Relaxed point defects in Zn2SnO4 (P4122)

Each is one defect in a periodic cell, named by the atoms that it adds and removes. Nearby atoms may have rearranged, and its site needn't be the most stable one. Unless it was free, the lattice is the bulk crystal's, which may come from another functional.

O in place of one Sn atom (O65Sn15Zn32, charge -3, atomic moments summing to 0.9 μB), loosely relaxed in r2SCAN:
112
Lattice="6.1333 6.1333 -8.6156 6.1333 -6.1333 -8.6156 -6.1333 6.1333 -8.6156" pbc="T T T"
Zn 4.728 6.155 -23.699
O 6.061 4.578 -23.607
O 4.565 3.231 -21.614
O 4.569 6.101 -21.576
Zn 6.122 4.774 -21.521
O 7.714 3.225 -21.443
O 2.968 4.614 -19.469
O 6.217 1.579 -19.407
Sn 7.577 3.086 -19.372
O 6.222 4.599 -19.449
O 9.101 1.63 -19.325
Sn 1.561 3.045 -19.283
O 2.924 7.745 -19.289
Zn 4.598 4.545 -18.29
Zn 5.937 1.418 -17.335
Sn 9.26 1.485 -17.253
O 1.408 3.038 -17.293
O 7.77 2.964 -17.332
O 1.54 6.229 -17.28
O 1.572 9.05 -17.315
O 10.816 0.151 -17.187
Zn 0.146 1.528 -17.188
O 4.759 3.003 -17.188
O 4.572 6.208 -17.187
Sn 3.065 7.555 -17.223
O 2.803 0.208 -17.079
Zn 1.541 4.566 -16.176
Zn 7.647 4.572 -16.162
Zn 1.542 10.54 -16.023
Zn 4.617 0.017 -15.204
O 9.353 1.606 -15.169
Sn 4.627 2.999 -15.195
O -0.062 1.58 -15.093
O 6.083 1.554 -15.139
Sn -1.427 3.088 -15.073
Zn 4.768 6.088 -15.097
Zn -1.396 6.166 -15.08
O 3.169 7.698 -15.15
O -0.085 7.753 -15.126
Sn -1.488 9.249 -15.062
O 9.36 -1.515 -14.985
O 3.292 1.509 -14.955
O 6.047 4.533 -15.029
O -0.077 4.609 -15.001
O 3.189 4.574 -15.012
O 6.063 -1.656 -14.855
Zn 1.618 1.556 -14.047
Zn 7.662 1.559 -14.039
Zn 1.533 7.711 -13.971
O 4.507 -2.967 -12.971
O -1.598 3.214 -13.01
O 4.582 3.238 -13.025
Zn 6.119 4.712 -12.968
O -1.569 6.08 -13.004
O 4.572 6.082 -12.984
Sn 3.085 -1.418 -12.89
Zn 6.152 -1.39 -12.872
Sn 9.188 -1.409 -12.936
O 1.568 -0.058 -12.858
O 4.591 -0.09 -12.913
O 1.59 3.215 -12.862
Sn 3.086 4.696 -12.949
Zn 0.006 4.78 -12.933
O 1.586 6.082 -12.876
O 7.714 -2.885 -12.808
O 7.718 -0.008 -12.843
O 7.729 3.204 -12.835
Zn 4.574 1.584 -11.916
Zn -1.572 1.573 -11.845
Zn -1.606 7.706 -11.822
O -3.189 4.56 -10.863
O 0.069 4.569 -10.897
O 2.962 4.553 -10.875
O -3.281 7.659 -10.931
O 6.24 -1.571 -10.824
O 2.941 -1.548 -10.828
Zn 1.39 0.025 -10.77
Zn 7.504 0.007 -10.768
Sn 1.436 3.089 -10.807
Sn 7.562 3.097 -10.771
O 6.236 4.627 -10.815
Zn 1.394 6.156 -10.777
O 6.216 -4.549 -10.699
O 0.059 1.586 -10.73
O 2.93 1.607 -10.683
O 6.18 1.604 -10.72
Zn 4.635 -1.528 -9.701
Zn -1.59 4.604 -9.706
Zn 4.59 4.66 -9.687
O 1.712 6.241 -8.785
O 1.56 0.1 -8.663
O 1.525 2.975 -8.731
O 4.552 0.111 -8.562
Zn -0.012 1.416 -8.617
Zn 6.117 1.417 -8.618
Sn 3.045 1.491 -8.61
O -4.669 6.009 -8.619
O 4.551 -3.132 -8.514
O -1.6 2.899 -8.5
O 4.541 2.978 -8.532
O -0.855 5.747 -8.422
Zn 1.038 4.768 -7.784
O -0.072 1.541 -6.499
O 3.18 1.61 -6.546
O 3.197 -1.565 -6.393
Sn -1.452 3.032 -6.412
O -2.956 4.494 -6.331
Zn 1.538 1.625 -5.335
O 1.533 -0.091 -4.35
Sn 3.06 -1.417 -4.33
Zn -1.504 1.549 -3.207
Zn 1.459 0.109 -2.249

O in place of one Sn atom (O65Sn15Zn32, charge +1, atomic moments summing to 2.7 μB), loosely relaxed in r2SCAN:
112
Lattice="6.1333 6.1333 -8.6156 6.1333 -6.1333 -8.6156 -6.1333 6.1333 -8.6156" pbc="T T T"
O 6.076 4.586 -23.657
Zn 4.745 6.149 -23.699
O 4.561 3.228 -21.639
O 4.569 6.085 -21.614
Zn 6.13 4.763 -21.535
O 7.71 3.197 -21.443
Zn 4.57 7.682 -20.463
O 2.964 4.566 -19.47
Sn 7.564 3.071 -19.381
O 6.203 4.578 -19.449
O 6.159 1.564 -19.304
O 9.056 1.574 -19.294
Sn 1.524 3.061 -19.322
O 2.926 7.72 -19.301
Zn 4.602 4.57 -18.293
O 7.619 0.124 -17.275
O 7.71 2.946 -17.32
O 1.468 2.963 -17.287
O 1.551 6.195 -17.296
O 1.584 9.054 -17.326
O 10.769 0.127 -17.188
O 3.064 0.668 -17.23
Sn 9.192 1.449 -17.23
Zn 0.057 1.53 -17.222
Zn 6.059 1.522 -17.242
O 4.654 2.966 -17.175
O 4.572 6.196 -17.164
Sn 3.061 7.542 -17.231
Zn 1.525 4.567 -16.169
Zn 7.651 4.594 -16.164
Zn 1.592 10.542 -16.034
O -0.039 1.564 -15.161
O 6.03 1.551 -15.194
O 9.331 1.575 -15.167
O 3.197 7.72 -15.161
Sn -1.444 3.071 -15.082
Sn 4.601 3.062 -15.141
Zn 4.76 6.138 -15.068
Zn -1.382 6.153 -15.083
O -0.06 7.725 -15.136
Sn -1.447 9.218 -15.086
O 6.012 -1.505 -15.041
O 9.329 -1.545 -15.015
Zn 4.684 0.051 -14.959
O 6.033 4.544 -15.033
O -0.08 4.577 -15.015
O 3.161 4.567 -14.992
O 3.207 -1.587 -14.937
O 3.279 1.507 -14.904
Zn 1.562 1.551 -13.993
Zn 7.651 1.552 -14.035
Zn 1.554 7.684 -13.998
O 4.567 -2.94 -12.985
O -1.588 3.195 -13.019
O 4.57 3.24 -13.011
Zn 6.108 4.7 -12.962
O -1.581 6.059 -12.997
O 4.567 6.084 -12.967
Sn 3.074 -1.451 -12.868
Zn 6.15 -1.432 -12.884
Sn 9.197 -1.419 -12.933
O 1.571 -0.073 -12.851
O 4.598 -0.09 -12.9
O 7.691 -0.049 -12.878
O 7.688 3.194 -12.86
Sn 3.061 4.714 -12.915
Zn -0.005 4.761 -12.929
O 7.689 -2.894 -12.836
O 1.563 3.227 -12.827
O 1.555 6.085 -12.849
Zn -1.576 7.686 -11.859
Zn 4.564 1.592 -11.848
O -3.218 4.546 -10.91
O -3.29 7.637 -10.942
O 2.935 -1.584 -10.82
O 6.224 -1.592 -10.812
Zn 1.371 0.018 -10.764
Zn 7.495 0.002 -10.777
Sn 1.436 3.083 -10.764
Sn 7.559 3.063 -10.787
O 0.045 4.583 -10.807
O 2.925 4.587 -10.834
O 6.244 4.63 -10.804
Zn 1.373 6.147 -10.764
O 6.227 -4.586 -10.65
O 0.05 1.59 -10.711
O 2.921 1.595 -10.684
O 6.181 1.584 -10.717
Zn -1.604 4.411 -9.81
Zn 4.605 -1.541 -9.683
Zn 4.597 4.612 -9.691
O 1.562 0.083 -8.671
O 1.568 2.955 -8.696
O -4.246 6.026 -8.689
O 4.562 0.082 -8.56
Zn -0.005 1.388 -8.613
Zn 6.128 1.387 -8.618
Sn 3.062 1.459 -8.615
O 4.543 -3.189 -8.527
O -1.595 2.921 -8.52
O 4.555 2.957 -8.538
O -1.882 6.033 -8.544
Zn 1.52 4.61 -7.542
O -0.057 1.585 -6.514
O 3.203 1.596 -6.547
O 3.186 -1.583 -6.41
Sn -1.437 3.065 -6.443
Zn 1.562 1.593 -5.384
Sn 3.049 -1.452 -4.362
O 1.524 -0.089 -4.329
Zn -1.53 1.554 -3.194
Zn 1.442 0.05 -2.269

Zn in place of one O atom (O63Sn16Zn33, charge +2), loosely relaxed in r2SCAN:
112
Lattice="6.1333 6.1333 -8.6156 6.1333 -6.1333 -8.6156 -6.1333 6.1333 -8.6156" pbc="T T T"
Zn 4.785 6.122 -23.687
O 4.565 3.207 -21.606
O 4.593 6.08 -21.586
O 7.717 3.207 -21.458
Sn 3.091 4.716 -21.529
Zn 6.148 4.76 -21.542
Zn 4.567 7.686 -20.459
O 2.943 4.561 -19.464
Sn 7.557 3.025 -19.419
O 6.231 4.583 -19.42
O 2.921 1.537 -19.278
O 6.186 1.542 -19.329
O 9.076 1.551 -19.316
O 2.919 7.736 -19.307
Zn 4.59 4.617 -18.313
O 7.752 2.876 -17.36
O 1.572 2.939 -17.315
O 1.528 6.214 -17.292
O 1.555 9.094 -17.324
O 1.622 0.103 -17.176
O 10.752 0.057 -17.181
Zn 0.035 1.387 -17.215
Zn 6.14 1.358 -17.224
Sn 9.229 1.382 -17.247
Sn 3.113 1.505 -17.165
O 4.597 2.975 -17.178
Sn 3.01 7.61 -17.244
O 4.57 0.079 -17.15
O 4.51 6.221 -17.12
Zn 1.541 4.587 -16.166
O 9.387 1.56 -15.172
Zn 6.717 5.482 -15.244
O 3.118 7.794 -15.159
O -0.003 1.544 -15.13
O 6.13 1.607 -15.146
O 3.326 1.705 -15.124
Sn 4.907 3.264 -15.12
O -0.079 7.682 -15.14
Sn -1.43 9.202 -15.057
O 6.082 -1.57 -15.008
O 9.346 -1.576 -14.987
O 3.223 -1.545 -14.975
Zn 4.768 0.083 -15.028
Sn -1.362 3.024 -15.037
O -0.035 4.561 -14.987
O 3.155 4.584 -14.975
Zn -1.351 6.122 -15.047
Zn 4.341 6.236 -14.987
O -0.052 10.686 -15.013
Zn 1.655 1.563 -14.03
Zn 7.736 1.557 -14.017
Zn 1.494 7.676 -13.957
O 4.562 -2.937 -13.008
O -1.606 3.2 -12.983
O 4.584 3.249 -12.982
O -1.645 6.073 -12.965
O 4.493 6.064 -12.957
Sn 3.085 -1.44 -12.909
Zn 6.155 -1.362 -12.934
O 1.594 -0.06 -12.894
O 4.576 -0.059 -12.944
O 7.723 -0.046 -12.868
Sn 3.006 4.637 -12.908
Zn -0.055 4.765 -12.879
O 7.728 -2.912 -12.829
O 1.551 3.16 -12.802
O 7.658 3.216 -12.834
O 1.533 6.048 -12.846
Zn 5.998 4.762 -12.694
Zn 4.549 1.567 -11.845
Zn -1.57 7.692 -11.83
O 6.24 -1.579 -10.853
O -3.275 4.621 -10.891
Sn 7.605 -3.083 -10.766
O 2.918 -1.576 -10.806
Zn 1.366 0.017 -10.848
Zn 7.522 0.008 -10.78
Sn 7.544 3.055 -10.768
O 2.909 4.51 -10.828
O 0.025 4.552 -10.806
Zn 1.369 6.11 -10.757
O 6.242 -4.611 -10.737
O 0.04 1.531 -10.678
O 6.162 1.566 -10.699
Sn 1.395 3.053 -10.741
O 6.202 4.601 -10.737
O 2.868 1.519 -10.634
Zn -4.709 6.105 -10.565
Zn 4.67 -1.559 -9.77
Zn -1.598 4.626 -9.684
Zn 4.538 4.554 -9.65
O 1.518 2.897 -8.665
O 1.58 6.169 -8.673
Zn -0.093 1.434 -8.647
Zn 6.079 1.367 -8.621
Sn 3.025 1.457 -8.57
O 4.509 -3.157 -8.519
O 4.458 -0.001 -8.547
O -1.607 2.949 -8.528
O 4.532 2.905 -8.519
O 1.517 0.014 -8.374
Zn 2.474 -1.667 -8.14
Zn -4.558 4.578 -7.501
Zn 1.561 4.582 -7.517
O -0.127 1.473 -6.498
O 3.198 1.601 -6.519
Sn -1.448 3.101 -6.466
O 3.298 -1.617 -6.402
Zn 1.569 1.684 -5.381
O 1.418 -0.212 -4.753
Sn 3.018 -1.459 -4.351
Zn -1.547 1.565 -3.213

Zn in place of one O atom (O63Sn16Zn33, charge +4), loosely relaxed in r2SCAN:
112
Lattice="6.1333 6.1333 -8.6156 6.1333 -6.1333 -8.6156 -6.1333 6.1333 -8.6156" pbc="T T T"
Zn 4.733 6.117 -23.69
O 6.057 4.561 -23.627
O 4.528 3.205 -21.607
O 4.603 6.096 -21.593
O 7.716 3.205 -21.472
Zn 6.133 4.735 -21.547
Sn 3.097 4.757 -21.496
Zn 4.567 7.686 -20.456
Sn 7.527 3.002 -19.443
O 2.964 4.567 -19.423
O 6.208 4.558 -19.42
O 2.894 1.531 -19.303
O 6.143 1.532 -19.334
O 9.051 1.531 -19.331
O 2.935 7.736 -19.285
Zn 4.609 4.58 -18.271
O 7.677 2.86 -17.377
Sn 9.17 1.38 -17.256
O 1.567 2.904 -17.283
O 1.57 6.189 -17.262
O 1.578 9.053 -17.296
O 1.572 0.034 -17.213
O 4.579 0.064 -17.151
O 10.712 0.086 -17.18
Zn 0.023 1.344 -17.204
Sn 3.06 1.402 -17.23
Zn 6.124 1.401 -17.218
Zn 0.002 7.503 -17.204
Sn 3.057 7.575 -17.221
O 4.533 2.941 -17.067
O 4.589 6.183 -17.071
Zn 1.526 4.567 -16.162
Zn 1.556 10.673 -16.098
O -0.089 1.561 -15.165
O 9.322 1.583 -15.182
Zn 4.77 -0.052 -15.088
O 3.12 1.491 -15.14
O 6.057 1.65 -15.099
Sn -1.446 3.043 -15.061
Zn -1.346 6.133 -15.052
O -0.096 7.693 -15.13
O 3.178 7.737 -15.141
O 3.227 -1.585 -14.981
O 9.323 -1.583 -14.965
Sn 4.519 2.923 -15.013
O -0.074 4.547 -15.012
O 3.262 4.558 -14.975
Zn 4.512 6.229 -15.011
Sn -1.452 9.207 -15.048
Zn 1.475 1.518 -13.982
Zn 7.707 1.593 -13.993
Zn 1.513 7.695 -13.993
O 4.571 -2.936 -12.994
O 4.57 -0.052 -12.977
O -1.625 3.196 -13.008
O 4.597 3.247 -13.002
O 4.572 6.048 -12.999
O -1.632 6.066 -12.984
Sn 3.079 -1.443 -12.914
Zn 6.162 -1.315 -12.922
O 1.569 -0.089 -12.879
O 7.728 -0.004 -12.853
Sn 3.024 4.705 -12.882
Zn -0.032 4.76 -12.92
O 1.54 6.067 -12.876
O 7.708 -2.817 -12.765
O 1.587 3.185 -12.845
O 7.628 3.265 -12.825
Zn 6.042 4.744 -12.696
Zn -1.586 7.689 -11.855
Zn 4.579 1.523 -11.813
Zn 1.344 -0.005 -10.853
O -3.27 4.621 -10.857
O 2.905 -1.58 -10.8
O 6.261 -1.536 -10.845
Zn 7.556 0.026 -10.764
Sn 1.404 3.054 -10.78
O 0.02 4.537 -10.845
O 2.918 4.526 -10.834
Zn 1.319 6.108 -10.755
O 6.219 -4.575 -10.707
Sn 7.599 -3.052 -10.722
O 0.055 1.531 -10.7
O 2.891 1.533 -10.685
O 6.177 1.567 -10.678
Sn 7.553 3.061 -10.733
O 6.19 4.591 -10.739
Zn 4.696 -1.489 -9.821
Zn -1.57 4.592 -9.682
Zn 4.539 4.581 -9.642
Zn -0.062 1.437 -8.671
O 1.537 2.897 -8.702
O 1.529 6.164 -8.669
O 4.49 0.033 -8.553
Sn 3.084 1.509 -8.64
O 4.355 -3.045 -8.519
O 1.608 -0.001 -8.483
O -1.576 2.927 -8.515
O 4.554 2.938 -8.509
Zn 2.615 -1.728 -8.349
Zn 1.567 4.572 -7.53
Zn 1.45 -0.194 -6.59
O -0.044 1.473 -6.494
O 3.125 1.577 -6.544
O 3.164 -1.545 -6.401
Sn -1.437 3.067 -6.446
O -0.037 4.53 -6.387
Zn 1.554 1.873 -5.307
O 1.445 -0.148 -4.667
Sn 3.048 -1.464 -4.289
Zn -1.553 1.574 -3.204
Zn 1.367 -0.023 -1.987

Zn in place of one O atom (O63Sn16Zn33, charge +3, atomic moments summing to 0.6 μB), loosely relaxed in r2SCAN:
112
Lattice="6.1333 6.1333 -8.6156 6.1333 -6.1333 -8.6156 -6.1333 6.1333 -8.6156" pbc="T T T"
Zn 4.753 6.137 -23.686
O 6.076 4.578 -23.632
O 4.556 3.211 -21.607
O 4.595 6.096 -21.59
O 7.718 3.209 -21.471
Sn 3.097 4.734 -21.518
Zn 6.14 4.763 -21.545
Zn 4.564 7.689 -20.453
Sn 7.534 3.014 -19.439
O 2.959 4.56 -19.447
O 6.22 4.577 -19.428
O 2.901 1.531 -19.294
O 6.156 1.537 -19.337
O 9.056 1.542 -19.324
O 2.926 7.733 -19.288
Zn 4.607 4.594 -18.294
O 7.698 2.87 -17.377
Sn 9.189 1.387 -17.251
O 1.566 2.92 -17.304
O 1.554 6.194 -17.275
O 1.571 9.068 -17.301
O 1.599 0.065 -17.201
O 10.729 0.089 -17.184
Zn 0.036 1.357 -17.206
Sn 3.087 1.449 -17.204
Zn 6.133 1.378 -17.225
Sn 3.04 7.581 -17.222
O 4.575 0.07 -17.148
O 4.563 2.956 -17.127
O 4.558 6.194 -17.102
Zn 1.519 4.573 -16.158
O -0.055 1.577 -15.159
O 9.344 1.573 -15.177
Zn 4.766 0.007 -15.059
O 3.23 1.609 -15.136
O 6.091 1.62 -15.12
Sn -1.434 3.046 -15.053
Sn 4.693 3.083 -15.06
O -0.079 7.692 -15.137
O 3.175 7.735 -15.142
Sn -1.425 9.219 -15.055
O 3.231 -1.572 -14.978
O 9.34 -1.572 -14.982
O -0.08 4.562 -15.004
O 3.191 4.569 -14.972
Zn -1.37 6.143 -15.035
Zn 4.493 6.194 -15.019
Zn 1.563 1.551 -14.012
Zn 7.715 1.574 -13.999
Zn 1.516 7.684 -13.983
O 4.566 -2.938 -12.997
O 4.574 -0.059 -12.955
O -1.624 3.198 -12.997
O 4.567 3.235 -12.984
O 4.538 6.049 -12.979
O -1.637 6.066 -12.968
Sn 3.082 -1.442 -12.912
Zn 6.163 -1.34 -12.937
O 1.584 -0.066 -12.894
O 7.729 -0.028 -12.86
Sn 3.009 4.679 -12.888
Zn -0.043 4.757 -12.902
O 1.53 6.061 -12.861
O 7.723 -2.872 -12.808
O 1.558 3.18 -12.822
O 7.633 3.24 -12.822
Zn 6.017 4.723 -12.713
Zn 4.562 1.542 -11.819
Zn -1.584 7.693 -11.847
O 6.26 -1.553 -10.86
Zn 1.358 0.01 -10.853
O -3.272 4.616 -10.86
Sn 7.603 -3.068 -10.754
O 2.905 -1.571 -10.802
Zn 7.549 0.019 -10.773
Sn 1.4 3.056 -10.757
O 0.016 4.54 -10.822
O 2.909 4.523 -10.827
Zn 1.331 6.108 -10.758
O 6.22 -4.583 -10.711
O 0.048 1.531 -10.686
O 2.877 1.525 -10.653
O 6.172 1.563 -10.683
Sn 7.546 3.06 -10.742
O 6.192 4.596 -10.743
Zn 4.695 -1.497 -9.824
Zn -1.583 4.6 -9.671
Zn 4.537 4.576 -9.646
Zn -0.069 1.425 -8.654
O 1.529 2.895 -8.679
O 1.552 6.165 -8.673
O 4.475 0.018 -8.55
Zn 6.115 1.362 -8.6
Sn 3.053 1.483 -8.595
O 4.37 -3.046 -8.518
O -1.589 2.929 -8.514
O 4.546 2.926 -8.517
O 1.575 -0.005 -8.413
Zn 2.614 -1.701 -8.3
Zn -4.558 4.558 -7.494
Zn 1.563 4.578 -7.523
Zn 1.019 -0.488 -6.582
O -0.06 1.478 -6.497
O 3.196 1.598 -6.529
O 3.171 -1.575 -6.385
Sn -1.434 3.069 -6.448
O -0.047 4.546 -6.391
Zn 1.599 1.764 -5.352
O 1.441 -0.16 -4.663
Sn 3.03 -1.461 -4.302
Zn -1.554 1.564 -3.211
Zn 1.384 -0.023 -1.987

Zn in place of one Sn atom (O64Sn15Zn33, charge -2), relaxed in r2SCAN:
112
Lattice="6.1333 6.1333 -8.6156 6.1333 -6.1333 -8.6156 -6.1333 6.1333 -8.6156" pbc="T T T"
Zn 4.76 6.14 -23.7
O 6.069 4.563 -23.633
O 4.556 3.212 -21.628
O 4.562 6.076 -21.594
O 7.714 3.206 -21.456
Zn 6.134 4.766 -21.541
O 2.944 4.578 -19.47
O 6.206 1.569 -19.376
Sn 7.568 3.069 -19.385
O 6.204 4.579 -19.449
O 2.905 1.565 -19.349
O 9.066 1.584 -19.306
O 2.929 7.702 -19.302
Zn 4.581 4.53 -18.285
O 7.698 0.081 -17.298
Zn 6.028 1.385 -17.274
O 1.516 2.95 -17.304
O 7.727 2.945 -17.328
O 1.563 6.195 -17.279
O 1.574 9.043 -17.318
O 4.596 0.023 -17.168
O 10.703 0.082 -17.168
Zn 0.107 1.385 -17.191
Zn 3.068 1.376 -17.233
Sn 9.2 1.448 -17.234
O 4.617 2.949 -17.161
O 4.571 6.194 -17.186
Zn 0.003 7.509 -17.233
Sn 3.068 7.562 -17.232
Zn 1.553 4.53 -16.181
Zn 7.665 4.564 -16.148
Zn 4.679 0.027 -15.152
O 9.336 1.584 -15.161
O 3.206 7.703 -15.163
O -0.071 1.57 -15.089
O 3.229 1.565 -15.116
O 6.081 1.568 -15.13
Sn 4.655 3.037 -15.136
Sn -1.433 3.07 -15.079
Zn -1.386 6.137 -15.073
Zn 4.755 6.115 -15.081
O -0.066 7.703 -15.13
Sn -1.441 9.206 -15.074
O 6.067 -1.566 -15.015
O 9.327 -1.574 -14.998
O -0.069 4.58 -15.016
O 3.191 4.578 -14.996
O 6.059 4.557 -15.015
Zn 1.61 1.563 -14.044
Zn 7.67 1.564 -14.015
Zn 1.561 7.693 -14.003
O 4.548 -2.934 -13.014
O 4.573 -0.072 -12.972
O -1.579 3.206 -13.008
O 4.561 3.221 -13.02
O -1.571 6.077 -12.98
O 4.561 6.083 -12.977
Sn 3.072 -1.433 -12.93
Zn 6.14 -1.38 -12.924
Sn 9.195 -1.437 -12.919
O 1.572 -0.057 -12.87
O 7.709 -0.049 -12.874
Sn 3.075 4.696 -12.933
Zn 0 4.766 -12.923
Zn 6.128 4.751 -12.925
O 1.574 6.075 -12.872
O 7.707 -2.912 -12.831
O 1.579 3.213 -12.836
O 7.719 3.199 -12.836
Zn 4.589 1.569 -11.889
Zn -1.559 1.559 -11.846
Zn -1.609 7.696 -11.804
O 2.937 -1.575 -10.857
O -3.185 4.522 -10.863
O 2.941 4.559 -10.852
O 6.208 -1.576 -10.835
Zn 1.388 0.004 -10.776
Zn 7.513 -0.019 -10.768
Sn 1.442 3.071 -10.774
Sn 7.57 3.068 -10.77
O 0.067 4.562 -10.832
O 6.2 4.566 -10.834
Zn 1.375 6.139 -10.766
O 6.187 -4.566 -10.72
Sn 7.612 -3.096 -10.714
O 0.068 1.568 -10.719
O 2.941 1.582 -10.689
O 6.194 1.562 -10.723
Zn 4.602 -1.57 -9.702
Zn -1.559 4.614 -9.664
Zn 4.602 4.608 -9.686
O 1.571 0.064 -8.668
O 1.579 2.934 -8.704
O -4.595 6.157 -8.682
O 4.563 0.063 -8.566
Zn -0.002 1.375 -8.616
Sn 3.067 1.443 -8.617
O 4.541 -3.189 -8.521
O -1.572 2.91 -8.533
O 4.556 2.934 -8.53
Zn -4.573 4.614 -7.571
Zn 1.532 4.608 -7.548
O -0.059 1.563 -6.511
O 3.196 1.583 -6.545
Sn -1.435 3.068 -6.465
O 3.197 -1.575 -6.378
O -2.947 4.523 -6.372
Zn 1.547 1.569 -5.346
Sn 3.063 -1.433 -4.305
O 1.561 -0.072 -4.262
Zn -1.534 1.564 -3.22
Zn 1.453 0.026 -2.082

Zn in place of one Sn atom (O64Sn15Zn33, charge -1, atomic moments summing to 0.9 μB), loosely relaxed in r2SCAN:
112
Lattice="6.1333 6.1333 -8.6156 6.1333 -6.1333 -8.6156 -6.1333 6.1333 -8.6156" pbc="T T T"
Zn 4.759 6.14 -23.692
O 6.078 4.572 -23.647
O 4.561 3.217 -21.633
O 4.563 6.078 -21.595
O 7.712 3.207 -21.455
Zn 6.135 4.767 -21.541
Zn 4.573 7.693 -20.46
O 2.942 4.572 -19.473
O 6.2 1.565 -19.352
Sn 7.568 3.064 -19.388
O 6.198 4.57 -19.441
O 2.911 1.564 -19.349
O 9.066 1.577 -19.3
O 2.926 7.706 -19.3
Zn 4.574 4.532 -18.29
O 1.599 0.063 -17.285
O 7.681 0.074 -17.283
Zn 6.065 1.392 -17.254
O 1.558 2.918 -17.304
O 7.708 2.927 -17.321
O 1.566 6.189 -17.28
O 1.58 9.057 -17.318
O 4.54 0.061 -17.182
O 10.722 0.076 -17.183
Zn 0.072 1.395 -17.211
Zn 3.069 1.446 -17.233
Sn 9.2 1.44 -17.234
O 4.573 2.915 -17.163
O 4.567 6.188 -17.184
Zn 0.005 7.505 -17.232
Sn 3.068 7.561 -17.232
Zn 1.559 4.531 -16.177
Zn 7.668 4.566 -16.146
O 9.337 1.578 -15.167
O 3.208 7.706 -15.164
Zn 4.67 0.031 -15.121
O -0.065 1.566 -15.114
O 3.222 1.563 -15.117
O 6.073 1.563 -15.14
Sn 4.649 3.034 -15.11
Sn -1.433 3.066 -15.075
Zn -1.378 6.136 -15.078
Zn 4.754 6.117 -15.081
O -0.06 7.703 -15.134
Sn -1.432 9.206 -15.078
O 3.193 -1.597 -14.985
O 9.338 -1.569 -15.003
O 6.052 -1.547 -15.035
O 6.05 4.545 -15.026
O -0.063 4.572 -15.023
O 3.192 4.57 -14.993
Zn 1.601 1.565 -14.033
Zn 7.67 1.564 -14.013
Zn 1.562 7.694 -14.005
O 4.554 -2.929 -13.011
O 4.572 -0.07 -12.962
O -1.579 3.206 -13.009
O 4.564 3.221 -13.005
O -1.568 6.077 -12.983
O 4.563 6.081 -12.974
Sn 3.071 -1.434 -12.92
Zn 6.139 -1.379 -12.925
Sn 9.196 -1.435 -12.923
O 1.569 -0.057 -12.867
O 7.706 -0.051 -12.876
Sn 3.073 4.699 -12.928
Zn -0.001 4.767 -12.923
Zn 6.129 4.751 -12.925
O 1.571 6.078 -12.87
O 7.705 -2.912 -12.846
O 1.574 3.217 -12.832
O 7.713 3.204 -12.839
Zn 4.581 1.565 -11.865
Zn -1.6 7.699 -11.816
O -3.191 4.536 -10.865
O 2.933 -1.581 -10.848
O 6.216 -1.587 -10.825
Zn 1.38 0.001 -10.771
Zn 7.512 -0.016 -10.769
Sn 1.434 3.071 -10.771
Sn 7.57 3.069 -10.773
O 0.058 4.571 -10.819
O 2.931 4.563 -10.848
O 6.217 4.588 -10.813
Zn 1.376 6.139 -10.773
O 6.195 -4.571 -10.71
Sn 7.618 -3.098 -10.741
O 0.061 1.568 -10.715
O 2.931 1.583 -10.685
O 6.196 1.566 -10.717
Zn 4.599 -1.568 -9.703
Zn -1.571 4.606 -9.678
Zn 4.592 4.583 -9.698
O 1.569 0.058 -8.666
O 1.578 2.93 -8.701
O 4.565 0.058 -8.567
Zn -0.004 1.371 -8.616
Sn 3.067 1.435 -8.617
O 4.557 -3.206 -8.528
O -1.577 2.923 -8.532
O 4.557 2.93 -8.533
Zn -4.559 4.606 -7.556
Zn 1.542 4.583 -7.536
O -0.061 1.565 -6.516
O 3.205 1.583 -6.549
Sn -1.435 3.068 -6.46
O 3.201 -1.581 -6.386
Zn 1.554 1.566 -5.369
Sn 3.064 -1.434 -4.314
O 1.561 -0.071 -4.272
Zn -1.534 1.564 -3.223
Zn 1.464 0.032 -2.117
